Relaxed structures: P-4m2 Ga2AsP(100) [zincblende (110)] on I-42d ZnGeP2(110)

2 cells of Ga2AsP(100) on 1 of ZnGeP2(110), with [01-1] along [1-11]; the film is strained by −1.8% and −4.0% in the plane and +2.0% along its normal. The learned potential PET-MAD placed the film on the substrate, for up to three pairs of terminations. DFT then relaxed up to 6 Å on each side of the interface, with the rest of the substrate held and the rest of the film rigid, and the same atoms of each slab alone.

The interface (12 As, 24 Ga, 12 Ge, 36 P and 12 Zn atoms), relaxed in r2SCAN+rVV10:
96
Lattice="6.5786 0 0 -2.093 6.2368 0 0 0 60.48" pbc="T T F"
P 3.183 2.4 7.432
P -1.108 5.587 7.669
Zn 5.2 3.268 8.136
Ge 3.02 0.316 8.156
Zn 2.287 3.079 9.568
Ge 6.547 0.007 9.659
P 0.045 2.339 9.719
P 2.269 5.442 9.661
P 3.331 2.358 11.602
Ge -1.044 3.129 11.616
P -1.039 5.459 11.593
Zn 1.181 6.234 11.622
Zn 0 0 13.528
P 0.047 2.352 13.512
Ge 2.243 3.118 13.528
P 2.271 5.444 13.544
Ge 3.289 0 15.449
P 3.317 2.326 15.433
Zn -1.046 3.118 15.449
P -1 5.47 15.465
Ge 0 0 17.369
P 0.028 2.326 17.385
Zn 2.243 3.118 17.369
P 2.29 5.47 17.353
Zn 3.289 0 19.29
P 3.336 2.352 19.306
Ge -1.046 3.118 19.29
P -1.018 5.444 19.274
Zn 0 0 21.21
P 0.047 2.352 21.194
Ge 2.243 3.118 21.21
P 2.271 5.444 21.227
Ge 3.289 0 23.131
P 3.317 2.326 23.115
Zn -1.046 3.118 23.131
P -1 5.47 23.147
P 2.289 5.465 25.024
Ge 4.48 6.234 25.047
P 0.029 2.326 25.07
Zn 2.244 3.117 25.057
Zn 1.198 6.223 26.95
P 3.331 2.337 27.003
Ge 5.516 3.132 26.96
P -1.017 5.456 26.951
P 0.062 2.323 28.853
Ge 2.259 3.178 28.898
P 2.262 5.463 28.863
Zn 4.461 6.187 28.898
P 3.335 2.316 30.8
Ga -1.038 3.177 30.772
P -1.03 5.482 30.822
Ga 1.168 6.181 30.777
As 0.026 2.322 32.77
Ga 2.29 3.085 32.804
As 2.288 5.47 32.791
Ga -2.013 6.172 32.813
Ga 3.276 0.004 34.781
P 3.323 2.333 34.782
Ga 5.52 3.121 34.772
P -1.005 5.448 34.802
As 0.036 2.336 36.774
Ga 2.304 3.074 36.774
As 2.279 5.455 36.774
Ga -2.032 6.192 36.774
P 3.319 2.324 38.77
Ga 5.511 3.108 38.77
P -1.017 5.442 38.77
Ga 1.175 6.227 38.77
As 0.036 2.336 40.766
Ga 2.304 3.074 40.766
As 2.279 5.455 40.766
Ga -2.032 6.192 40.766
P 3.319 2.324 42.762
Ga 5.511 3.108 42.762
P -1.017 5.442 42.762
Ga 1.175 6.227 42.762
As 0.036 2.336 44.758
Ga 2.304 3.074 44.758
As 2.279 5.455 44.758
Ga -2.032 6.192 44.758
P 3.319 2.324 46.754
Ga 5.511 3.108 46.754
P -1.017 5.442 46.754
Ga 1.175 6.227 46.754
Ga 2.275 3.074 48.712
Ga -2.061 6.193 48.712
As -0.001 2.346 48.783
As 2.242 5.465 48.783
P 3.31 2.333 50.692
P -1.026 5.451 50.692
Ga 5.511 3.114 50.863
Ga 1.175 6.233 50.863
Ga 6.28 0.199 52.291
Ga 1.945 3.317 52.291
As -0.135 2.448 53.048
As 2.108 5.566 53.048

The strained slab of P-4m2 Ga2AsP(100) [zincblende (110)] alone (12 As, 24 Ga and 12 P atoms), relaxed in r2SCAN+rVV10:
48
Lattice="6.5786 0 0 -2.093 6.2368 0 0 0 35.84" pbc="T T F"
P 3.159 2.452 6.685
P -1.177 5.571 6.684
Ga 2.967 0.224 7.243
Ga 5.21 3.343 7.243
Ga 2.32 3.057 8.821
Ga -2.016 6.175 8.821
As 0.037 2.333 8.889
As 2.28 5.451 8.889
Ga 3.264 0.01 10.892
P 3.309 2.344 10.866
Ga 5.507 3.128 10.892
P -1.027 5.462 10.866
As 0.036 2.336 12.874
Ga 2.304 3.074 12.874
As 2.279 5.455 12.874
Ga -2.032 6.192 12.874
P 3.319 2.324 14.869
Ga 5.511 3.108 14.87
P -1.017 5.442 14.869
Ga 1.175 6.227 14.87
As 0.036 2.336 16.866
Ga 2.304 3.074 16.866
As 2.279 5.455 16.866
Ga -2.032 6.192 16.866
P 3.319 2.324 18.861
Ga 5.511 3.108 18.862
P -1.017 5.442 18.861
Ga 1.175 6.227 18.862
As 0.036 2.336 20.858
Ga 2.304 3.074 20.858
As 2.279 5.455 20.858
Ga -2.032 6.192 20.858
P 3.319 2.324 22.853
Ga 5.511 3.108 22.854
P -1.017 5.442 22.853
Ga 1.175 6.227 22.854
Ga 2.275 3.074 24.812
Ga -2.061 6.193 24.812
As -0.001 2.346 24.882
As 2.242 5.465 24.882
P 3.31 2.333 26.792
P -1.026 5.451 26.792
Ga 5.511 3.114 26.963
Ga 1.175 6.233 26.963
Ga 6.28 0.199 28.39
Ga 1.945 3.317 28.39
As -0.135 2.448 29.148
As 2.108 5.566 29.148

The interface (12 As, 24 Ga, 12 Ge, 36 P and 12 Zn atoms), relaxed in r2SCAN+rVV10:
96
Lattice="6.5786 0 0 -2.093 6.2368 0 0 0 60.48" pbc="T T F"
P 3.183 2.4 7.457
P -1.108 5.587 7.695
Ge 3.02 0.316 8.181
Zn 5.2 3.268 8.162
Zn 2.287 3.079 9.593
Ge 6.547 0.007 9.684
P 0.045 2.339 9.744
P 2.269 5.442 9.686
P 3.331 2.358 11.628
Ge -1.044 3.129 11.641
P -1.039 5.459 11.618
Zn 1.181 6.234 11.648
P 0.047 2.352 13.538
Zn 0 0 13.554
Ge 2.243 3.118 13.554
P 2.271 5.444 13.57
Ge 3.289 0 15.474
P 3.317 2.326 15.458
Zn -1.046 3.118 15.474
P -1 5.47 15.49
Ge 0 0 17.395
P 0.028 2.326 17.411
Zn 2.243 3.118 17.395
P 2.29 5.47 17.379
Zn 3.289 0 19.316
P 3.336 2.352 19.332
Ge -1.046 3.118 19.316
P -1.018 5.444 19.299
Zn 0 0 21.236
P 0.047 2.352 21.22
Ge 2.243 3.118 21.236
P 2.271 5.444 21.252
P 3.317 2.326 23.141
Ge 3.289 0 23.157
Zn -1.046 3.118 23.157
P -1 5.47 23.173
P 0.025 2.326 25.111
Zn 2.24 3.121 25.074
P 2.286 5.469 25.06
Ge 4.479 6.234 25.067
P 3.328 2.337 27.009
Ge 5.512 3.131 27.01
P -1.008 5.451 26.954
Zn 1.203 6.226 27.004
Zn 4.444 6.204 28.845
P 0.065 2.325 28.912
Ge 2.258 3.176 28.892
P 2.253 5.461 28.936
As 3.337 2.303 30.884
Ga -0.968 3.136 30.905
As -1.048 5.501 30.869
Ga 1.235 6.118 30.923
P 0.024 2.329 32.888
Ga 2.213 3.136 32.883
P 2.284 5.463 32.917
Ga 4.484 6.23 32.886
As 3.319 2.337 34.877
Ga -0.986 3.074 34.888
As -1.015 5.459 34.894
Ga 1.254 6.187 34.898
Ga 6.559 0.002 36.885
P 0.031 2.335 36.885
Ga 2.223 3.12 36.885
P 2.273 5.454 36.885
As 3.327 2.348 38.881
Ga -0.984 3.085 38.881
As -1.009 5.466 38.881
Ga 1.259 6.204 38.881
Ga 6.559 0.002 40.877
P 0.031 2.335 40.877
Ga 2.223 3.12 40.877
P 2.273 5.454 40.877
As 3.327 2.348 42.873
Ga -0.984 3.085 42.873
As -1.009 5.466 42.873
Ga 1.259 6.204 42.873
Ga 6.559 0.002 44.869
P 0.031 2.335 44.869
Ga 2.223 3.12 44.869
P 2.273 5.454 44.869
As 3.327 2.348 46.865
Ga -0.984 3.085 46.865
As -1.009 5.466 46.865
Ga 1.259 6.204 46.865
Ga 6.551 0.023 48.843
Ga 2.216 3.142 48.843
P 0.02 2.356 48.865
P 2.262 5.475 48.865
As 3.324 2.348 50.843
As -1.012 5.466 50.843
Ga -0.978 3.075 50.908
Ga 1.264 6.193 50.908
Ga 6.259 0.239 52.49
Ga 1.923 3.357 52.49
P -0.126 2.465 53.043
P 2.116 5.583 53.043

The strained slab of P-4m2 Ga2AsP(100) [zincblende (110)] alone (12 As, 24 Ga and 12 P atoms), relaxed in r2SCAN+rVV10:
48
Lattice="6.5786 0 0 -2.093 6.2368 0 0 0 35.84" pbc="T T F"
As 3.161 2.451 6.686
As -1.174 5.57 6.686
Ga 3 0.202 7.45
Ga 5.243 3.32 7.45
Ga 6.57 0.002 8.873
Ga 2.234 3.12 8.873
P 0.029 2.34 9.044
P 2.272 5.458 9.044
As 3.294 2.358 10.952
Ga -1.004 3.084 11.031
As -1.041 5.476 10.952
Ga 1.239 6.202 11.031
Ga 6.56 0.001 12.99
P 0.032 2.334 12.99
Ga 2.224 3.119 12.99
P 2.274 5.453 12.99
As 3.328 2.347 14.986
Ga -0.983 3.085 14.986
As -1.008 5.466 14.986
Ga 1.26 6.203 14.986
Ga 6.56 0.001 16.982
P 0.032 2.334 16.982
Ga 2.224 3.119 16.982
P 2.274 5.453 16.982
As 3.328 2.347 18.978
Ga -0.983 3.085 18.978
As -1.008 5.466 18.978
Ga 1.26 6.203 18.978
Ga 6.56 0.001 20.974
P 0.032 2.334 20.974
Ga 2.224 3.119 20.974
P 2.274 5.453 20.974
As 3.328 2.347 22.97
Ga -0.983 3.085 22.97
As -1.008 5.466 22.97
Ga 1.26 6.203 22.97
Ga 6.552 0.023 24.948
Ga 2.217 3.141 24.948
P 0.021 2.356 24.97
P 2.263 5.474 24.97
As 3.325 2.347 26.948
As -1.011 5.465 26.948
Ga -0.977 3.074 27.013
Ga 1.265 6.192 27.013
Ga 6.26 0.238 28.595
Ga 1.924 3.357 28.595
P -0.125 2.464 29.148
P 2.118 5.583 29.148
